Relaxed structures from a DFT study of these cases:
- the C-C pair (C off-centre on a vacant Ni site) in NiAl (Pm-3m); CsCl type structure, 108-site supercell
- C off-centre on a vacant Ni site in NiAl (Pm-3m); CsCl type structure, 108-site supercell

They can include metastable forms, forms that only their symmetry keeps from distorting, and reference structures, such as a clean host or a free molecule. Many lattices were held, and may come from another functional. Learned potentials proposed many of the starting structures, and made any amorphous part.

A supercell with C in place of Al (53 Al, 1 C and 54 Ni atoms), relaxed in r2SCAN:
108
Lattice="8.5863 0 8.5863 0 8.5863 8.5863 -8.5863 0 8.5863" pbc="T T T"
Ni 0 0 2.862
Ni 0 2.862 2.862
Al -1.459 1.431 4.322
Al 1.43 1.431 4.292
Ni 2.872 0.009 5.734
Ni 5.715 0.009 5.734
Ni 0.016 2.871 5.715
Ni 2.872 2.853 5.734
Ni 0 5.724 5.724
Ni -5.569 0.155 5.879
Ni -3.017 0.155 5.879
Ni -3.017 2.707 5.879
C -4.293 1.431 7.155
Al -1.336 1.431 7.155
Al 1.439 1.431 7.155
Al 4.293 1.431 7.155
Al -1.459 4.265 7.155
Al 1.43 4.294 7.155
Ni -5.569 0.155 8.431
Ni -3.017 0.155 8.431
Ni -5.569 2.707 8.431
Ni -3.017 2.707 8.431
Ni 2.872 0.009 8.577
Ni 5.715 0.009 8.577
Ni 0.016 2.871 8.595
Ni 2.872 2.853 8.577
Ni 5.715 2.853 8.577
Ni -2.853 5.74 8.595
Ni 0 5.724 8.586
Ni 2.853 5.709 8.595
Ni -0.016 8.577 8.595
Al -7.127 1.431 9.989
Al -1.459 1.431 9.989
Al 1.43 1.431 10.018
Al 4.293 1.431 10.01
Al 7.156 1.431 10.018
Al -4.293 4.265 9.989
Al -1.459 4.266 9.99
Al 1.427 4.297 10.021
Al 4.293 4.294 10.018
Al -1.427 7.152 10.021
Al 1.459 7.183 9.99
Al -4.293 1.431 10.112
Ni 0 0 11.448
Ni 0 2.862 11.448
Ni 2.853 2.871 11.433
Ni 5.733 2.871 11.433
Ni -5.724 5.724 11.448
Ni -2.862 5.724 11.448
Ni 0 5.724 11.448
Ni 2.862 5.724 11.448
Ni 5.724 5.724 11.448
Ni -2.853 8.577 11.433
Ni -5.733 2.871 11.464
Ni -2.853 2.871 11.464
Ni 2.853 8.577 11.464
Al 4.293 1.431 12.785
Al -4.293 1.431 12.887
Al -1.43 1.431 12.879
Al 1.459 1.431 12.908
Al -7.159 4.297 12.876
Al -4.293 4.294 12.879
Al -1.427 4.297 12.876
Al 1.459 4.266 12.907
Al 4.293 4.265 12.908
Al 7.128 4.266 12.907
Al -4.293 7.184 12.908
Al -1.459 7.183 12.907
Al 1.427 7.152 12.876
Al 4.293 7.154 12.879
Ni -2.872 2.853 14.32
Ni -0.016 2.871 14.302
Ni -5.733 5.709 14.302
Ni -2.853 5.709 14.302
Ni 0 5.724 14.311
Ni 2.853 5.74 14.302
Ni 5.733 5.74 14.302
Ni 0.016 8.577 14.302
Ni 3.017 2.707 14.466
Al -1.439 1.431 15.742
Al 1.336 1.431 15.742
Al -4.293 4.285 15.742
Al -1.43 4.294 15.742
Al 1.459 4.265 15.742
Al 4.293 4.388 15.742
Al -4.293 7.06 15.742
Al -7.127 7.184 15.742
Al -1.459 7.184 15.742
Al 1.43 7.154 15.742
Al 4.293 7.163 15.742
Al 7.156 7.154 15.742
Ni -0.016 2.871 17.182
Ni -2.853 5.709 17.182
Ni 0 5.724 17.173
Ni 2.853 5.74 17.182
Ni 0.016 8.577 17.182
Al -1.427 4.297 18.607
Al 1.459 4.266 18.576
Al -4.293 7.184 18.575
Al -1.459 7.183 18.576
Al 1.427 7.152 18.607
Al 4.293 7.154 18.605
Ni 0 5.724 20.035
Ni 2.853 8.577 20.019
Ni -2.853 8.577 20.05
Al -1.427 7.152 21.462
Al 1.459 7.183 21.493
Ni -0.016 8.577 22.888

A supercell with C in place of Al (53 Al, 1 C and 54 Ni atoms), relaxed in r2SCAN:
108
Lattice="8.5863 0 8.5863 0 8.5863 8.5863 -8.5863 0 8.5863" pbc="T T T"
Ni -2.854 0.01 2.868
Al -1.425 1.431 4.311
Al 1.449 1.431 4.284
Ni 5.713 0.007 5.731
Ni 0.061 2.875 5.711
Ni -2.988 0.117 5.841
Ni -2.988 2.745 5.841
C -3.272 1.431 7.155
Al -1.208 1.431 7.155
Al 1.494 1.431 7.155
Al 4.295 1.431 7.155
Al -1.425 4.276 7.155
Al 1.449 4.302 7.155
Ni -2.988 0.117 8.47
Ni -2.988 2.745 8.47
Ni 5.713 0.007 8.579
Ni 0.061 2.875 8.599
Ni 2.881 2.874 8.598
Ni 5.713 2.855 8.579
Ni -2.854 5.718 8.576
Ni -0.004 5.719 8.589
Ni 2.861 5.724 8.601
Ni -0.004 8.584 8.588
Al -7.158 1.431 10.013
Al -4.331 1.431 10.043
Al -1.425 1.431 10
Al 1.449 1.431 10.027
Al 4.296 1.431 10.024
Al 7.155 1.431 10.015
Al -4.284 4.283 10.007
Al -1.448 4.267 9.991
Al 1.434 4.305 10.029
Al 4.307 4.298 10.022
Al -1.436 7.156 10.016
Al 1.431 7.159 10.013
Ni -2.854 0.01 11.442
Ni -5.725 2.877 11.448
Ni -2.854 2.852 11.442
Ni -0.004 2.865 11.443
Ni 2.861 2.877 11.449
Ni -5.718 5.724 11.448
Ni -2.851 5.724 11.448
Ni -0.015 5.724 11.448
Ni 2.868 5.724 11.448
Ni 2.861 8.571 11.448
Ni 5.732 2.852 11.455
Ni 8.582 2.865 11.454
Ni -0.004 8.584 11.454
Al -4.291 1.431 12.873
Al -1.432 1.431 12.882
Al 1.429 1.431 12.884
Al 4.255 1.431 12.853
Al -7.153 4.305 12.868
Al -4.279 4.298 12.875
Al -1.436 4.292 12.881
Al 1.431 4.289 12.884
Al 4.303 4.283 12.89
Al 7.138 4.267 12.905
Al 1.434 7.143 12.868
Al -4.284 7.166 12.89
Al -1.448 7.181 12.905
Al 4.307 7.15 12.875
Ni -5.706 2.874 14.299
Ni -2.873 2.855 14.317
Ni -0.004 2.864 14.309
Ni 2.849 2.867 14.306
Ni -5.725 5.724 14.296
Ni -2.854 5.73 14.321
Ni -0.004 5.729 14.308
Ni 2.861 5.724 14.296
Ni 5.732 5.718 14.321
Ni 8.582 5.719 14.308
Ni 0.061 8.574 14.298
Ni 2.881 8.575 14.299
Al -1.424 1.431 15.742
Al 1.454 1.431 15.742
Al -4.291 4.299 15.742
Al -1.432 4.291 15.742
Al 1.429 4.289 15.742
Al 4.255 4.319 15.742
Al -4.331 7.129 15.742
Al 1.449 7.146 15.742
Al 4.296 7.149 15.742
Al -7.158 7.159 15.742
Al -1.425 7.173 15.742
Al 7.155 7.158 15.742
Ni -0.004 2.864 17.175
Ni 2.849 2.867 17.177
Ni -2.854 5.73 17.163
Ni -0.004 5.729 17.175
Ni 2.861 5.724 17.188
Ni -5.737 8.582 17.177
Ni 0.061 8.574 17.186
Ni 2.881 8.575 17.184
Al -1.436 4.292 18.603
Al 1.431 4.289 18.6
Al 1.434 7.143 18.616
Al -4.284 7.166 18.593
Al -1.448 7.181 18.578
Al 4.307 7.15 18.609
Ni -2.851 5.724 20.035
Ni -0.015 5.724 20.035
Ni -0.004 8.584 20.03
Ni 2.861 8.571 20.035
Al -1.436 7.156 21.467
Al 1.431 7.159 21.47
Ni -0.004 8.584 22.895
Ni 2.849 8.582 22.892

A supercell with C in place of Ni (54 Al, 1 C and 53 Ni atoms), relaxed in r2SCAN:
108
Lattice="8.5863 0 8.5863 0 8.5863 8.5863 -8.5863 0 8.5863" pbc="T T T"
Ni -2.905 0 2.905
Ni -0.003 0 2.859
Ni 2.862 0 2.865
Al -1.424 1.439 4.285
Al 1.432 1.43 4.294
C -5.724 0 5.724
Ni -2.76 0 5.724
Ni 0.003 0 5.724
Ni 2.862 0 5.724
Ni 5.722 0 5.724
Ni -2.905 2.82 5.724
Ni -0.003 2.865 5.724
Ni 2.862 2.86 5.724
Al -4.349 1.376 7.1
Al -1.431 4.293 7.146
Al -1.424 1.439 7.163
Al 1.432 1.43 7.154
Al 4.292 1.43 7.154
Al 1.423 4.286 7.163
Ni -8.544 0 8.544
Ni -2.905 0 8.544
Ni -5.724 2.82 8.544
Ni -0.003 0 8.589
Ni 2.862 0 8.584
Ni 5.727 0 8.589
Ni -2.865 2.859 8.584
Ni -0.001 2.863 8.588
Ni 2.862 2.865 8.589
Ni 5.726 2.863 8.588
Ni -2.861 5.723 8.588
Ni 0.003 5.727 8.584
Ni -5.724 0 8.688
Al -7.163 1.439 10.025
Al -4.285 1.439 10.025
Al -1.431 1.421 10.017
Al 1.423 1.439 10.01
Al 4.301 1.439 10.01
Al 7.155 1.421 10.017
Al -4.303 4.293 10.017
Al -1.431 4.293 10.017
Al 1.441 4.293 10.017
Al 4.283 4.293 10.017
Al 1.423 7.148 10.025
Al -1.431 7.165 10.017
Ni 2.862 0 11.347
Ni -2.859 0 11.446
Ni -5.724 2.865 11.446
Ni -2.861 2.863 11.447
Ni 8.585 2.863 11.447
Ni -0.001 5.723 11.447
Ni 2.862 5.722 11.446
Ni 5.726 5.723 11.447
Ni 0.043 0 11.491
Ni 2.862 2.82 11.491
Ni 0.003 2.859 11.451
Ni 5.722 2.859 11.451
Ni -2.865 5.727 11.451
Ni -5.724 5.767 11.491
Al -4.294 1.43 12.88
Al -1.438 1.439 12.872
Al 1.486 1.376 12.935
Al 4.238 1.376 12.935
Al -7.163 4.286 12.872
Al -4.285 4.286 12.872
Al -1.431 4.293 12.889
Al 1.423 4.301 12.872
Al 4.301 4.301 12.872
Al 7.155 4.293 12.889
Al -1.424 7.148 12.872
Al -4.349 7.211 12.935
Al 1.432 7.156 12.88
Al 4.292 7.156 12.88
Ni -0.102 0 14.311
Ni 0.043 2.82 14.311
Ni -2.859 2.865 14.311
Ni 2.862 2.964 14.311
Ni -5.724 5.622 14.311
Ni -0.003 5.722 14.311
Ni 2.862 5.727 14.311
Ni 5.727 5.722 14.311
Ni -8.544 5.767 14.311
Ni -2.905 5.767 14.311
Al -1.438 1.439 15.749
Al 1.486 1.376 15.686
Al -4.285 4.286 15.749
Al -1.431 4.293 15.732
Al 1.423 4.301 15.749
Al 4.301 4.301 15.749
Al -1.424 7.148 15.749
Al 7.148 7.148 15.749
Al -7.1 7.211 15.686
Al -4.349 7.211 15.686
Al 1.432 7.156 15.741
Al 4.292 7.156 15.741
Ni -5.724 5.767 17.13
Ni 0.003 2.859 17.17
Ni -2.865 5.727 17.17
Ni -0.001 5.723 17.174
Ni 2.862 5.722 17.175
Al -1.431 4.293 18.604
Al 1.441 4.293 18.604
Al -4.285 7.148 18.611
Al 1.423 7.148 18.596
Al 4.301 7.148 18.596
Al -1.431 7.165 18.604
Ni 0.003 5.727 20.037
Al -1.438 7.148 21.458
Al 1.486 7.211 21.521

A supercell with C in place of Ni and C in place of Ni (54 Al, 2 C and 52 Ni atoms), relaxed in r2SCAN:
108
Lattice="8.5863 0 8.5863 0 8.5863 8.5863 -8.5863 0 8.5863" pbc="T T T"
Al -1.401 1.446 4.273
Al 1.437 1.433 4.283
Ni -2.778 0.04 5.691
Ni 0.006 0.016 5.73
Ni 2.862 0.025 5.714
Ni -2.874 2.833 5.721
Ni -0.017 2.848 5.733
Ni -0.024 5.706 5.734
Al -4.322 1.433 7.133
Al -1.411 1.427 7.18
Al 1.438 1.432 7.155
Al 4.286 1.432 7.155
Al -1.429 4.282 7.171
Al 1.414 4.27 7.169
Ni -2.919 0.001 8.524
Ni 0.035 5.755 8.547
Ni 0.057 -0.001 8.648
Ni 5.668 -0.001 8.648
Ni -5.724 2.847 8.581
Ni 0.035 2.831 8.625
Ni 2.862 2.85 8.585
Ni 5.69 2.831 8.625
Ni -2.856 2.853 8.584
Ni -2.856 5.733 8.589
Ni -5.724 0.027 8.663
Al -7.16 1.434 10.029
Al -4.288 1.434 10.029
Al -1.44 1.418 10.016
Al 7.165 1.418 10.016
Al -4.281 4.286 10
Al -1.429 4.304 10.002
Al 1.414 4.317 10.004
Al 4.31 4.317 10.004
Al -1.411 7.16 9.992
Al 1.438 7.154 10.018
Al 1.486 1.383 10.093
Al 4.239 1.383 10.093
Ni -5.724 2.891 11.431
Ni -2.858 2.861 11.428
Ni -0.024 2.88 11.438
Ni 5.749 2.88 11.438
Ni -5.724 5.673 11.429
Ni -0.017 5.738 11.44
Ni 0.006 8.57 11.442
Ni 2.862 3.074 11.485
Ni 2.862 5.702 11.453
Ni -2.874 5.753 11.452
Ni -2.778 8.546 11.481
Ni 2.862 8.561 11.458
C 2.862 1.101 11.563
Al -4.299 1.433 12.87
Al -1.461 1.446 12.859
Al 1.425 1.421 12.894
Al 4.299 1.421 12.894
Al -7.192 4.257 12.858
Al -4.256 4.257 12.858
Al -1.431 4.293 12.88
Al 1.394 4.329 12.901
Al 4.33 4.329 12.901
Al 7.155 4.293 12.88
Al -1.401 7.141 12.9
Al -4.287 7.165 12.865
Al 1.437 7.153 12.889
Al 4.287 7.153 12.889
C -5.724 7.485 14.196
Ni -2.868 0.016 14.317
Ni -0.084 0.04 14.278
Ni -2.845 2.848 14.319
Ni 0.012 2.833 14.307
Ni -5.724 2.884 14.306
Ni 2.862 2.913 14.33
Ni -5.724 5.512 14.274
Ni -2.838 5.706 14.321
Ni -0.004 5.725 14.331
Ni 2.862 5.695 14.328
Ni 5.728 5.725 14.331
Al 1.46 1.433 15.72
Al -7.101 7.203 15.666
Al -4.348 7.203 15.666
Al -1.422 7.168 15.743
Al 1.426 7.152 15.73
Al 4.298 7.152 15.73
Al 7.146 7.168 15.743
Al -1.451 1.427 15.767
Al -4.276 4.27 15.755
Al -1.433 4.282 15.757
Al 1.419 4.3 15.759
Al 4.305 4.3 15.759
Ni 0.057 0.001 17.111
Ni -2.897 5.755 17.134
Ni 2.862 8.559 17.096
Ni -0.006 2.853 17.17
Ni -5.724 5.737 17.174
Ni -0.006 5.733 17.175
Ni 2.862 5.74 17.178
Al -1.433 4.304 18.588
Al 1.419 4.286 18.587
Al -4.3 7.154 18.605
Al -1.451 7.16 18.579
Al 1.46 7.153 18.626
Al 4.265 7.153 18.626
Ni -0.004 2.861 20.014
Ni -2.845 5.738 20.026
Ni 0.012 5.753 20.038
Ni -2.868 8.57 20.029
Ni -0.084 8.546 20.068
Al -1.461 7.141 21.486
Al 1.425 7.165 21.452

A supercell with C in place of Ni and C in place of Ni (54 Al, 2 C and 52 Ni atoms), relaxed in r2SCAN:
108
Lattice="8.5863 0 8.5863 0 8.5863 8.5863 -8.5863 0 8.5863" pbc="T T T"
Ni -2.635 0.01 2.905
Ni 2.825 0.01 2.874
Al 1.423 1.439 4.293
Al -1.376 1.472 4.308
Ni -2.735 0.039 5.739
Ni 2.852 0.037 5.712
Ni -2.869 2.837 5.717
Ni -0.031 5.695 5.736
Ni 0.012 0.011 5.751
Ni -0.01 2.873 5.751
Al -4.308 1.419 7.123
Al -1.413 1.441 7.188
Al 1.428 1.448 7.158
Al 4.288 1.429 7.154
Al -1.452 4.298 7.176
Al 1.428 4.263 7.191
Ni 2.831 0 8.508
Ni -5.714 2.826 8.564
Ni 5.704 2.828 8.618
Ni -2.872 2.863 8.584
Ni -0.006 2.859 8.603
Ni 0.034 5.745 8.555
Ni 2.87 5.728 8.618
Ni -5.724 0.031 8.664
Ni 2.865 2.81 8.661
Al -7.172 1.434 10.015
Al -4.277 1.425 10.031
Al -1.436 1.418 10.008
Al 7.186 1.434 9.982
Al -4.286 4.281 10.012
Al -1.433 4.303 10.006
Al 1.42 4.307 10.011
Al 4.301 4.302 10.03
Al -1.403 7.152 9.989
Al 1.433 7.161 10.019
Al 1.435 1.406 10.052
Al 4.267 1.39 10.064
Ni -5.735 2.85 11.422
Ni -2.844 2.849 11.434
Ni 0.009 2.869 11.431
Ni 5.753 2.893 11.436
Ni -5.763 5.597 11.434
Ni 0 5.725 11.44
Ni -0.015 8.584 11.446
Ni 0.008 0.002 11.492
C 3.991 0.035 11.521
Ni 2.819 2.949 11.462
Ni -2.865 5.722 11.463
Ni 2.855 5.73 11.452
Al -4.264 4.249 12.848
Al -4.294 1.428 12.868
Al -1.45 1.451 12.872
Al 1.411 1.452 12.88
Al 4.275 1.453 12.878
Al -7.196 4.239 12.864
Al -1.423 4.285 12.88
Al 1.411 4.312 12.887
Al 4.308 4.307 12.866
Al 7.148 4.301 12.88
Al -1.387 7.126 12.911
Al -4.333 7.195 12.88
Al 1.434 7.156 12.891
Al 4.283 7.165 12.88
C -5.76 7.458 14.238
Ni -2.868 0.007 14.307
Ni -0.087 0.043 14.297
Ni -5.721 2.877 14.313
Ni -2.863 2.863 14.319
Ni -0.007 2.853 14.328
Ni 2.86 2.854 14.267
Ni -5.734 5.497 14.268
Ni -2.86 5.727 14.296
Ni 0.013 5.706 14.325
Ni 2.872 5.685 14.302
Ni 5.703 5.714 14.319
Al -1.445 1.442 15.748
Al 1.456 1.427 15.707
Al -1.419 7.149 15.747
Al 1.437 7.139 15.728
Al 7.147 7.148 15.729
Al -7.114 7.181 15.695
Al -4.351 7.207 15.672
Al 4.281 7.16 15.729
Al -4.29 4.265 15.77
Al -1.441 4.295 15.753
Al 1.444 4.298 15.751
Al 4.286 4.299 15.753
Ni -2.908 5.753 17.136
Ni -2.91 8.578 17.121
Ni 5.72 8.579 17.141
Ni 0.004 2.868 17.156
Ni -0.001 5.735 17.175
Ni 2.87 5.772 17.224
Ni 5.695 5.77 17.209
Ni 0.036 8.577 17.195
Al -1.436 4.314 18.583
Al 1.421 4.275 18.571
Al -4.298 7.167 18.616
Al -1.436 7.163 18.592
Al 1.443 7.17 18.636
Al 4.241 7.213 18.673
Ni -0.011 2.873 20.008
Ni -2.852 5.746 20.026
Ni 0.026 5.731 20.042
Ni -2.823 8.576 20.043
Al -1.444 7.14 21.48
Al 1.409 7.173 21.467
Ni 0.052 8.583 25.684

A supercell with C in place of Ni and C in place of Ni (54 Al, 2 C and 52 Ni atoms), relaxed in r2SCAN:
108
Lattice="8.5863 0 8.5863 0 8.5863 8.5863 -8.5863 0 8.5863" pbc="T T T"
Ni -2.876 0.011 2.898
Al -1.409 1.44 4.278
Al 1.42 1.44 4.299
Ni -2.778 0.031 5.709
Ni 2.862 0.04 5.699
Ni -2.864 2.832 5.732
Ni -0.025 2.852 5.731
Al -4.312 1.425 7.144
Al 1.424 1.43 7.147
Al 4.301 1.43 7.147
Al -1.421 1.423 7.174
Al -1.442 4.304 7.156
Al 1.387 4.254 7.185
Ni 2.862 0.033 8.57
Ni -5.724 2.862 8.586
Ni -2.856 2.862 8.586
Ni -0.024 2.862 8.586
Ni 2.862 2.862 8.586
Ni 0.021 5.746 8.561
Ni 2.862 5.691 8.603
Ni -5.724 0.064 8.7
Al -7.18 1.443 10.03
Al -4.268 1.443 10.03
Al -1.442 1.42 10.016
Al 7.166 1.42 10.016
Al 1.387 1.47 9.987
Al 4.337 1.47 9.987
Al -4.312 4.3 10.029
Al -1.421 4.301 9.999
Al 1.424 4.294 10.025
Al 4.301 4.294 10.025
Al 1.45 7.149 10.029
Al -1.424 7.165 10.02
Ni 2.862 0.234 11.371
Ni -5.724 2.848 11.438
Ni 2.862 2.835 11.446
Ni -2.864 2.892 11.441
Ni -0.025 2.872 11.441
Ni 5.749 2.872 11.441
Ni 0 5.73 11.449
Ni 0.005 8.579 11.449
Ni -5.724 0.048 11.466
Ni 0.014 0.011 11.485
Ni -2.778 5.693 11.463
Ni 2.862 5.684 11.473
Al -4.282 1.44 12.885
Al -1.453 1.44 12.864
Al 1.428 1.453 12.908
Al 4.296 1.453 12.908
Al -7.159 4.271 12.851
Al -4.29 4.271 12.851
Al -1.409 4.284 12.895
Al 1.42 4.284 12.874
Al 4.305 4.284 12.874
Al 7.134 4.284 12.895
Al -4.358 7.155 12.88
Al -1.426 7.155 12.88
Al 1.446 7.155 12.88
Al 4.278 7.155 12.88
Ni -0.084 0.031 14.296
Ni 0.002 2.832 14.318
Ni -5.724 2.889 14.313
Ni -2.837 2.852 14.318
Ni 2.862 2.876 14.321
Ni -2.876 5.713 14.274
Ni 0.005 5.731 14.31
Ni 2.862 5.676 14.293
Ni 5.719 5.731 14.31
C -5.724 7.431 14.338
Ni 0 8.581 14.311
Ni 5.725 8.581 14.311
Ni -5.724 5.491 14.388
Al 1.45 1.425 15.73
Al -1.42 4.304 15.743
Al 1.406 4.281 15.729
Al 4.318 4.281 15.729
Al -1.424 7.145 15.739
Al 7.149 7.145 15.739
Al -7.127 7.2 15.733
Al -4.321 7.2 15.733
Al 1.45 7.161 15.73
Al 4.275 7.161 15.73
Al -1.441 1.423 15.76
Al -4.249 4.254 15.772
Ni -2.883 5.746 17.147
Ni 2.862 5.66 17.059
Ni -8.548 8.58 17.141
Ni -2.9 8.58 17.141
Ni -2.838 2.862 17.173
Ni -0.006 2.862 17.173
Ni 0.038 5.731 17.205
Ni 5.686 5.731 17.205
Ni 0.021 8.565 17.198
Ni 5.704 8.565 17.198
Al -1.441 4.301 18.585
Al 1.45 4.3 18.615
Al -4.312 7.149 18.615
Al 1.459 7.11 18.613
Al 4.265 7.11 18.613
Al -1.438 7.165 18.606
Ni 0.002 2.892 20.027
Ni -2.862 5.73 20.035
Ni -0.084 5.693 20.05
C 2.862 6.88 20.007
Ni -2.867 8.579 20.035
Al -1.436 7.155 21.466
Al 1.496 7.155 21.466
Ni 0.014 5.713 22.861

A supercell with C in place of Ni and C in place of Ni (54 Al, 2 C and 52 Ni atoms), relaxed in r2SCAN:
108
Lattice="8.5863 0 8.5863 0 8.5863 8.5863 -8.5863 0 8.5863" pbc="T T T"
Al 1.43 1.422 4.293
Al -1.41 1.453 4.293
Ni -2.763 0.013 5.691
Ni 0.009 0.012 5.728
Ni 2.876 0.035 5.721
Ni 5.716 0.01 5.725
Ni -2.885 2.833 5.726
Ni -0.018 2.85 5.732
Ni -0.019 5.713 5.742
Al -4.305 1.43 7.145
Al -1.434 4.274 7.145
Al -1.436 1.44 7.172
Al 1.443 1.428 7.158
Al 4.304 1.43 7.156
Al 1.401 4.25 7.192
Ni -8.539 0 8.539
Ni -2.911 0 8.547
Ni -0.005 0 8.579
Ni -0.006 2.849 8.589
Ni -5.706 2.864 8.606
Ni -2.862 2.91 8.633
Ni 2.878 2.858 8.603
Ni 5.724 2.857 8.594
Ni 0.002 5.742 8.566
Ni 2.856 5.717 8.603
Ni -5.715 0.039 8.686
Al -7.175 1.428 10.028
Al -4.28 1.433 10.037
Al -1.427 1.408 10.002
Al 4.31 1.447 10.012
Al 7.164 1.426 10
Al 1.412 1.452 10.002
Al -1.43 4.323 10.027
Al 1.428 4.288 10.017
Al 4.3 4.306 10.034
Al -1.432 7.144 10.027
Al 1.437 7.156 10.017
Al -4.242 4.339 10.058
Ni 2.848 0.074 11.351
Ni -5.736 2.843 11.43
Ni -2.82 2.77 11.443
Ni 8.574 2.844 11.441
Ni -0.031 2.88 11.442
Ni 5.736 2.871 11.445
Ni 0.014 5.734 11.443
Ni -0.029 8.563 11.447
Ni 2.856 8.582 11.449
Ni 0.03 0.019 11.487
Ni 5.737 0.1 11.482
Ni 2.857 2.857 11.455
C -4.049 5.748 11.494
Ni 2.823 5.715 11.459
Al -4.234 4.295 12.84
Al -4.295 1.428 12.871
Al -1.433 1.429 12.88
Al 1.449 1.439 12.898
Al 4.266 1.429 12.896
Al -7.205 4.244 12.88
Al -1.423 4.311 12.861
Al 1.423 4.285 12.88
Al 4.3 4.3 12.867
Al 7.146 4.292 12.88
Al -1.434 7.128 12.863
Al 4.286 7.148 12.88
Al -4.266 7.183 12.88
Al 1.438 7.162 12.892
Ni -0.092 0.043 14.316
Ni 0.018 2.831 14.317
Ni -5.711 2.88 14.293
Ni -2.843 2.892 14.272
Ni 2.872 2.877 14.316
Ni -0.006 5.719 14.304
Ni 2.853 5.685 14.3
Ni 5.72 5.718 14.31
C -5.7 7.399 14.265
Ni -5.746 5.474 14.352
Ni -2.788 5.711 14.408
Al 1.461 1.432 15.732
Al 1.426 4.29 15.742
Al 4.294 4.299 15.743
Al -7.11 7.207 15.701
Al -4.324 7.195 15.703
Al -1.415 7.172 15.747
Al 1.444 7.162 15.725
Al 4.28 7.151 15.728
Al 7.158 7.168 15.722
Al -1.454 1.436 15.757
Al -4.265 4.267 15.77
Al -1.41 4.275 15.757
Ni 5.763 5.733 17.073
Ni -0.013 2.856 17.17
Ni -2.876 5.743 17.155
Ni -0.004 5.74 17.156
Ni 2.855 5.718 17.156
Ni 5.724 8.537 17.212
Ni 2.881 8.572 17.19
Al -1.434 4.305 18.601
Al 1.388 4.263 18.567
Al -4.297 7.143 18.618
Al 4.333 7.124 18.642
Al -1.432 7.166 18.603
Al 1.404 7.184 18.575
Ni -2.827 5.738 20.038
Ni 2.612 5.703 19.993
Ni -2.852 8.579 20.034
Ni 0.018 5.738 20.052
Al -1.434 7.154 21.474
Al 1.433 7.215 21.505

A supercell with C in place of Ni and C in place of Ni (54 Al, 2 C and 52 Ni atoms), relaxed in r2SCAN:
108
Lattice="8.5863 0 8.5863 0 8.5863 8.5863 -8.5863 0 8.5863" pbc="T T T"
Ni -0.006 0.003 2.867
Ni 0.003 2.864 2.869
Al -1.432 1.432 4.289
Al 1.433 1.422 4.3
Ni -0.026 0 5.724
Ni 2.874 0.001 5.724
Ni -2.875 2.843 5.724
Ni 0.005 2.84 5.724
Ni 2.893 2.814 5.724
Al -4.321 1.397 7.122
Al 1.433 1.422 7.148
Al -1.432 1.432 7.159
Al 4.3 1.42 7.163
Al -1.424 4.285 7.157
Al 1.441 4.284 7.174
Ni -8.575 0.012 8.587
Ni -0.006 0.003 8.581
Ni 2.864 0.011 8.589
Ni 5.736 0.003 8.591
Ni -5.723 2.832 8.559
Ni -2.863 2.853 8.568
Ni 0.003 2.864 8.58
Ni 2.867 2.89 8.571
Ni 5.729 2.856 8.593
Ni -2.846 5.727 8.581
Ni 0.021 5.734 8.611
Ni -5.718 0.005 8.663
Ni 2.885 5.707 8.749
Al -7.158 1.441 10.031
Al -4.283 1.441 10.025
Al -1.435 1.431 10.006
Al 1.429 1.441 10.003
Al 4.303 1.441 10.01
Al 7.151 1.431 10.029
Al -4.276 4.273 9.982
Al -1.435 4.296 10.024
Al -1.437 7.156 10.031
Al 1.425 4.281 10.053
Al 4.31 4.273 10.052
Al 1.426 7.154 10.059
Ni -5.722 0.011 11.445
Ni -2.851 0.003 11.444
Ni 0.011 0.012 11.448
Ni 2.869 0.005 11.372
Ni -2.858 2.856 11.442
Ni 0.003 2.848 11.452
Ni 2.863 2.832 11.476
Ni -5.719 2.89 11.464
Ni 5.723 2.853 11.467
Ni -2.918 5.736 11.485
Ni -0.009 5.726 11.464
Ni 2.873 5.713 11.474
Ni -2.887 8.581 11.474
Al -4.286 1.42 12.872
Al -1.445 1.448 12.875
Al 1.453 1.411 12.911
Al 4.265 1.397 12.912
Al -7.145 4.284 12.86
Al -4.302 4.298 12.867
Al -1.426 4.283 12.873
Al 1.426 4.29 12.884
Al 4.307 4.293 12.886
Al 7.162 4.285 12.878
Al -1.43 7.149 12.879
Al -4.348 7.18 12.912
Al 1.434 7.154 12.893
Al 4.302 7.155 12.89
Ni -2.849 0.011 14.311
Ni -0.067 0.03 14.311
Ni 0.007 2.849 14.311
Ni -2.907 2.901 14.311
Ni 2.872 2.882 14.311
C -6.665 5.671 14.311
Ni -2.821 5.701 14.311
Ni -0.019 5.717 14.311
Ni 2.87 5.709 14.311
Ni 5.76 5.714 14.311
Ni 8.534 5.776 14.311
C -5.76 6.722 14.311
Ni -2.823 8.575 14.311
Al -1.445 1.448 15.746
Al 1.453 1.411 15.71
Al -1.426 4.283 15.749
Al 1.426 4.29 15.737
Al 4.307 4.293 15.735
Al -1.43 7.149 15.742
Al -4.348 7.18 15.709
Al 1.434 7.154 15.728
Al 4.302 7.155 15.731
Al -4.302 4.298 15.754
Al -7.139 7.225 15.79
Al 7.146 7.167 15.754
Ni -2.918 5.736 17.136
Ni 2.873 5.713 17.147
Ni -2.887 8.581 17.147
Ni 0.003 2.848 17.169
Ni -0.009 5.726 17.158
Al -1.435 4.296 18.597
Al 1.425 4.281 18.569
Al -4.279 7.16 18.639
Al -1.437 7.156 18.59
Al 1.426 7.154 18.562
Al 4.307 7.16 18.569
Ni 2.885 5.707 19.872
Ni -2.846 5.727 20.04
Ni 0.021 5.734 20.01
Al 1.447 7.225 21.417
Al -1.44 7.167 21.454
